Relaxed surfaces of HfZnGa2 (P4/mmm)

Miller indices refer to the conventional cell with roughly a = 4.1 Å, c = 4.0 Å. A slab's termination, or an adsorbate's site, needn't be the most stable one. Unless it was free, the lattice is the bulk crystal's, which may come from another functional.

A (111) slab with OH added as an adsorbate (24 Ga, 1 H, 12 Hf, 1 O and 12 Zn atoms), relaxed in RPBE with the first 24 atoms held:
50
Lattice="8.595 5.0366 0 -0.1296 10.0731 0 0 0 22.0955" pbc="T T F"
Ga 1.428 2.505 5.986
Zn 4.261 2.497 5.999
Ga 5.705 5.058 5.986
Zn 1.31 7.534 5.999
Ga 4.25 7.542 5.986
Zn 7.083 7.534 5.999
Ga 2.754 10.095 5.986
Ga 8.527 10.095 5.986
Ga 7.072 12.578 5.986
Hf 2.813 5.031 6.382
Hf 8.586 5.031 6.382
Hf 5.635 10.068 6.382
Zn 1.517 0.889 8.566
Hf -0.018 3.373 8.628
Ga 2.875 3.353 8.595
Hf 5.755 3.373 8.628
Ga 1.379 5.906 8.595
Zn 4.339 5.926 8.566
Ga 7.152 5.906 8.595
Ga -0.077 8.389 8.595
Hf 2.804 8.409 8.628
Ga 5.697 8.389 8.595
Ga 4.201 10.942 8.595
Zn 7.161 10.962 8.566
Ga 0.092 1.765 10.975
Zn 7.185 4.216 11.007
Ga 4.354 4.276 11.042
Ga 2.908 6.745 11.042
Hf 0.006 6.786 10.954
Hf 5.795 6.778 10.954
Zn 4.239 9.244 11.007
Ga 1.436 9.277 10.966
Ga 7.228 9.291 10.975
Hf 2.842 11.798 10.953
Ga 5.715 11.828 10.966
Zn 1.481 4.251 11.077
Hf 0.007 10.146 13.181
Hf 5.773 10.157 13.181
Zn 1.48 7.723 13.45
Ga 1.446 2.565 13.495
Ga -0.008 5.043 13.494
Ga 5.918 5.075 13.467
Ga 4.37 7.719 13.467
Zn 4.379 12.626 13.452
Zn 7.266 7.641 13.561
Ga 2.884 10.129 13.612
Ga 7.166 12.675 13.614
Hf 2.96 5.117 13.662
O 2.984 5.137 15.576
H 3.122 5.23 16.523

A (111) slab (24 Ga, 12 Hf and 12 Zn atoms), relaxed in RPBE with the first 24 atoms held:
48
Lattice="8.595 5.0366 0 -0.1296 10.0731 0 0 0 22.0955" pbc="T T F"
Ga 1.428 2.505 5.986
Zn 4.261 2.497 5.999
Ga 5.705 5.058 5.986
Zn 1.31 7.534 5.999
Ga 4.25 7.542 5.986
Zn 7.083 7.534 5.999
Ga 2.754 10.095 5.986
Ga 8.527 10.095 5.986
Ga 7.072 12.578 5.986
Hf 2.813 5.031 6.382
Hf 8.586 5.031 6.382
Hf 5.635 10.068 6.382
Zn 1.517 0.889 8.566
Hf -0.018 3.373 8.628
Ga 2.875 3.353 8.595
Hf 5.755 3.373 8.628
Ga 1.379 5.906 8.595
Zn 4.339 5.926 8.566
Ga 7.152 5.906 8.595
Ga -0.077 8.389 8.595
Hf 2.804 8.409 8.628
Ga 5.697 8.389 8.595
Ga 4.201 10.942 8.595
Zn 7.161 10.962 8.566
Hf 2.972 1.742 10.959
Ga 0.079 1.758 10.992
Zn 1.433 4.222 11.022
Ga 4.395 4.246 10.994
Zn 7.206 4.222 11.026
Hf 0.021 6.778 10.96
Ga 2.902 6.795 10.995
Hf 5.794 6.778 10.96
Ga 1.444 9.282 10.996
Zn 4.255 9.26 11.025
Ga 7.215 9.283 10.992
Ga 5.723 11.832 10.996
Hf 0.142 0.086 13.207
Hf 2.961 5.117 13.207
Hf 5.787 10.155 13.207
Ga 1.53 2.614 13.603
Zn 4.462 2.614 13.592
Ga 0.076 5.092 13.601
Ga 5.849 5.091 13.604
Zn 1.511 7.652 13.591
Ga 4.35 7.651 13.604
Zn 7.285 7.652 13.597
Ga 2.899 10.13 13.602
Ga 7.174 12.687 13.604
